Relaxed surfaces of Sr2BeZn3P4 (P-3m1)

Miller indices refer to the conventional cell with roughly a = 8.0 Å, c = 7.0 Å. A slab's termination, or an adsorbate's site, needn't be the most stable one. Unless it was free, the lattice is the bulk crystal's, which may come from another functional.

A (02-21) slab (6 Be, 24 P, 12 Sr and 18 Zn atoms), relaxed in r2SCAN:
60
Lattice="8.0365 0 0 4.0182 15.7419 0 0 0 23.4919" pbc="T T F"
Zn 4.018 6.487 8.222
P 4.018 13.153 8.295
Zn 6 14.333 8.291
Zn 10.073 14.333 8.291
P 1.933 5.392 8.422
P 6.104 5.392 8.422
Be 8.036 6.496 8.35
Sr 8.036 3.14 8.527
Sr 6.041 10.939 8.478
Sr 10.032 10.939 8.478
Sr 4.018 3.135 8.596
P 8.036 13.19 8.577
P 8.036 8.594 8.702
P 1.911 0.842 8.81
P 6.125 0.842 8.81
P 4.018 8.725 8.8
Zn 8.036 15.57 9.638
Be 4.018 15.666 9.648
Zn 1.993 7.67 9.689
Zn 6.044 7.67 9.689
Zn 4.018 12.785 10.703
Be 8.036 12.813 10.825
Zn 2.015 4.937 10.853
Zn 6.021 4.937 10.853
P 6.106 11.71 11.432
P 9.967 11.71 11.432
P 8.036 3.867 11.548
Sr 2.009 1.539 11.746
Sr 6.027 1.539 11.746
P 4.018 3.795 11.658
Sr 4.018 9.409 11.746
Sr 8.036 9.409 11.746
P 4.018 15.024 11.834
P 8.036 14.952 11.944
P 1.93 7.109 12.06
P 6.106 7.109 12.06
Zn 6.021 13.882 12.639
Zn 10.052 13.882 12.639
Be 8.036 6.006 12.667
Zn 4.018 6.034 12.789
Be 4.018 3.153 13.844
Zn 6.044 11.149 13.802
Zn 10.029 11.149 13.802
Zn 8.036 3.249 13.854
P 2.107 2.235 14.682
P 5.929 2.235 14.682
P 4.018 10.094 14.692
P 8.036 10.225 14.79
P 8.036 5.629 14.915
Sr 4.018 15.684 14.896
Sr 6.041 7.88 15.014
Sr 10.032 7.88 15.014
Sr 8.036 15.679 14.965
Be 8.036 12.323 15.142
P 6.104 13.426 15.07
P 9.969 13.426 15.07
Zn 2.036 4.486 15.201
Zn 6 4.486 15.201
P 4.018 5.666 15.197
Zn 4.018 12.332 15.27

A (02-21) slab with CO added as an adsorbate (6 Be, 1 C, 1 O, 24 P, 12 Sr and 18 Zn atoms), relaxed in r2SCAN with the first 36 atoms held:
62
Lattice="8.0365 0 0 4.0182 15.7419 0 0 0 23.4919" pbc="T T F"
Zn 4.018 6.487 6.972
P 4.018 13.153 7.045
Zn 6 14.333 7.041
Zn 10.073 14.333 7.041
Be 8.036 6.496 7.1
P 1.933 5.392 7.172
P 6.104 5.392 7.172
Sr 6.041 10.939 7.228
Sr 10.032 10.939 7.228
Sr 4.018 3.135 7.346
Sr 8.036 3.14 7.277
P 8.036 13.19 7.327
P 8.036 8.594 7.452
P 1.911 0.842 7.56
P 6.125 0.842 7.56
P 4.018 8.725 7.55
Zn 1.993 7.67 8.439
Zn 6.044 7.67 8.439
Zn 8.036 15.57 8.388
Be 4.018 15.666 8.398
Zn 4.018 12.785 9.453
Zn 2.015 4.937 9.603
Zn 6.021 4.937 9.603
Be 8.036 12.813 9.575
P 6.106 11.71 10.182
P 9.967 11.71 10.182
P 8.036 3.867 10.298
P 4.018 3.795 10.408
Sr 2.009 1.539 10.496
Sr 6.027 1.539 10.496
Sr 4.018 9.409 10.496
Sr 8.036 9.409 10.496
P 4.018 15.024 10.584
P 8.036 14.952 10.694
P 1.93 7.109 10.81
P 6.106 7.109 10.81
Be 8.036 6.011 11.414
Zn 6.02 13.875 11.391
Zn 10.053 13.875 11.39
Zn 4.018 6.029 11.55
Be 4.018 3.143 12.584
Zn 8.037 3.262 12.6
Zn 6.054 11.174 12.565
Zn 10.018 11.173 12.564
P 2.107 2.243 13.425
P 5.929 2.242 13.424
P 4.017 10.108 13.444
P 8.036 10.179 13.495
Sr 4.018 15.697 13.648
P 8.037 5.631 13.655
Sr 8.036 15.689 13.695
Sr 6.038 7.877 13.762
Sr 10.035 7.877 13.762
P 6.083 13.451 13.819
P 9.99 13.451 13.818
Zn 2.04 4.49 13.952
Zn 5.998 4.49 13.951
P 4.019 5.677 13.965
Zn 4.018 12.342 14.041
Be 8.036 12.323 14.129
C 8.045 11.948 15.822
O 8.053 11.622 16.91

A (02-21) slab with CO added as an adsorbate (6 Be, 1 C, 1 O, 24 P, 12 Sr and 18 Zn atoms), relaxed in r2SCAN with the first 36 atoms held:
62
Lattice="8.0365 0 0 4.0182 15.7419 0 0 0 23.4919" pbc="T T F"
Zn 4.018 6.487 6.972
P 4.018 13.153 7.045
Zn 6 14.333 7.041
Zn 10.073 14.333 7.041
Be 8.036 6.496 7.1
P 1.933 5.392 7.172
P 6.104 5.392 7.172
Sr 6.041 10.939 7.228
Sr 10.032 10.939 7.228
Sr 4.018 3.135 7.346
Sr 8.036 3.14 7.277
P 8.036 13.19 7.327
P 8.036 8.594 7.452
P 1.911 0.842 7.56
P 6.125 0.842 7.56
P 4.018 8.725 7.55
Zn 1.993 7.67 8.439
Zn 6.044 7.67 8.439
Zn 8.036 15.57 8.388
Be 4.018 15.666 8.398
Zn 4.018 12.785 9.453
Zn 2.015 4.937 9.603
Zn 6.021 4.937 9.603
Be 8.036 12.813 9.575
P 6.106 11.71 10.182
P 9.967 11.71 10.182
P 8.036 3.867 10.298
P 4.018 3.795 10.408
Sr 2.009 1.539 10.496
Sr 6.027 1.539 10.496
Sr 4.018 9.409 10.496
Sr 8.036 9.409 10.496
P 4.018 15.024 10.584
P 8.036 14.952 10.694
P 1.93 7.109 10.81
P 6.106 7.109 10.81
Be 8.036 6.012 11.413
Zn 6.018 13.884 11.394
Zn 10.055 13.883 11.391
Zn 4.018 6.031 11.554
Zn 6.043 11.152 12.548
Zn 10.028 11.158 12.549
Be 4.021 3.136 12.581
Zn 8.034 3.262 12.603
P 2.11 2.248 13.426
P 5.924 2.248 13.426
P 4.017 10.1 13.434
P 8.035 10.232 13.54
P 8.037 5.637 13.655
Sr 4.012 15.694 13.675
Sr 8.037 15.679 13.708
Sr 6.041 7.886 13.767
Sr 10.031 7.887 13.765
P 6.105 13.427 13.826
P 9.969 13.428 13.823
Zn 2.043 4.498 13.949
Be 8.039 12.325 13.895
Zn 5.993 4.497 13.95
P 4.018 5.692 13.972
Zn 4.018 12.333 14.026
C 1.05 0.077 16.33
O 1.652 0.098 17.284
